Relaxed crystal structures

Cu2GeSe3 (Imm2), relaxed in r2SCAN:
{"group": "Imm2", "cell": {"a": 3.986, "b": 11.727, "c": 5.537}, "sites": [["Cu", "4d", 0, 0.3327, 0], ["Ge", "2a", 0, 0, 0.0293], ["Se", "2b", 0, 0.5, 0.255], ["Se", "4d", 0, 0.1699, 0.2629]]}

La5GeSe4 (I4/m), relaxed in r2SCAN:
{"group": "I4/m", "cell": {"a": 9.732, "c": 6.14}, "sites": [["La", "2a", 0, 0, 0], ["La", "8h", 0.2057, 0.4015, 0], ["Ge", "2b", 0, 0, 0.5], ["Se", "8h", 0.0994, 0.6986, 0]]}

Nd4GeSe3 (I4/mmm), relaxed in r2SCAN:
{"group": "I4/mmm", "cell": {"a": 5.998, "c": 12.066}, "sites": [["Nd", "4c", 0, 0.5, 0], ["Nd", "4e", 0, 0, 0.2428], ["Ge", "2a", 0, 0, 0], ["Se", "2b", 0, 0, 0.5], ["Se", "4d", 0, 0.5, 0.25]]}

Y4GeSe3 (I4/mmm), relaxed in r2SCAN:
{"group": "I4/mmm", "cell": {"a": 5.786, "c": 11.654}, "sites": [["Y", "4c", 0, 0.5, 0], ["Y", "4e", 0, 0, 0.2416], ["Ge", "2a", 0, 0, 0], ["Se", "2b", 0, 0, 0.5], ["Se", "4d", 0, 0.5, 0.25]]}
